Relaxed surfaces of Sc2Zr (C2/m)

Miller indices refer to the conventional cell with roughly a = 11.9 Å, b = 3.3 Å, c = 7.7 Å, beta = 103.4°. A slab's termination, or an adsorbate's site, needn't be the most stable one. Unless it was free, the lattice is the bulk crystal's, which may come from another functional.

A (20-1) slab (8 Sc and 4 Zr atoms), relaxed in RPBE:
12
Lattice="3.3108 0 0 1.6554 8.6171 0 0 0 22.9021" pbc="T T F"
Sc 3.311 0.87 7.626
Sc 1.655 3.901 7.588
Zr 3.311 6.679 7.726
Zr 1.655 1.914 10.104
Sc 3.311 4.752 10.139
Sc 1.655 7.675 10.114
Sc 3.311 0.93 12.763
Zr 1.655 3.768 12.798
Sc 3.311 6.624 12.788
Zr 1.655 7.62 15.176
Sc 1.655 1.781 15.314
Sc 3.311 4.812 15.276

A (20-1) slab with H added as an adsorbate (1 H, 16 Sc and 8 Zr atoms), relaxed in RPBE with the first 12 atoms held:
25
Lattice="6.6216 0 0 1.6554 8.6171 0 0 0 22.9021" pbc="T T F"
Sc 1.655 3.901 6.338
Sc 4.966 3.901 6.338
Sc 3.311 0.87 6.376
Sc 6.622 0.87 6.376
Zr 3.311 6.679 6.476
Zr 6.622 6.679 6.476
Zr 1.655 1.914 8.854
Zr 4.966 1.914 8.854
Sc 3.311 4.752 8.889
Sc 6.622 4.752 8.889
Sc 1.655 7.675 8.864
Sc 4.966 7.675 8.864
Sc 3.318 0.936 11.503
Sc 6.613 0.936 11.51
Sc 3.309 6.622 11.515
Zr 1.655 3.776 11.552
Zr 4.964 3.769 11.554
Sc 6.62 6.638 11.55
Sc 6.621 4.798 14.003
Zr 1.743 7.599 13.982
Zr 4.873 7.603 13.976
Sc 1.66 1.801 14.053
Sc 4.958 1.769 14.057
Sc 3.308 4.881 14.065
H 3.31 6.745 15.149

A (20-1) slab with H added as an adsorbate (1 H, 16 Sc and 8 Zr atoms), relaxed in RPBE with the first 12 atoms held:
25
Lattice="6.6216 0 0 1.6554 8.6171 0 0 0 22.9021" pbc="T T F"
Sc 1.655 3.901 6.338
Sc 4.966 3.901 6.338
Sc 3.311 0.87 6.376
Sc 6.622 0.87 6.376
Zr 3.311 6.679 6.476
Zr 6.622 6.679 6.476
Zr 1.655 1.914 8.854
Zr 4.966 1.914 8.854
Sc 3.311 4.752 8.889
Sc 6.622 4.752 8.889
Sc 1.655 7.675 8.864
Sc 4.966 7.675 8.864
Sc 3.313 0.93 11.515
Sc 6.617 0.932 11.548
Zr 1.666 3.759 11.531
Zr 4.952 3.764 11.536
Sc 6.627 6.641 11.506
Sc 3.301 6.608 11.575
Sc 6.629 4.839 13.943
Zr 5.003 7.6 13.914
Zr 1.606 7.6 13.976
Sc 1.738 1.842 14.104
Sc 4.883 1.84 14.127
Sc 3.299 4.703 14.072
H 3.298 2.837 15.156
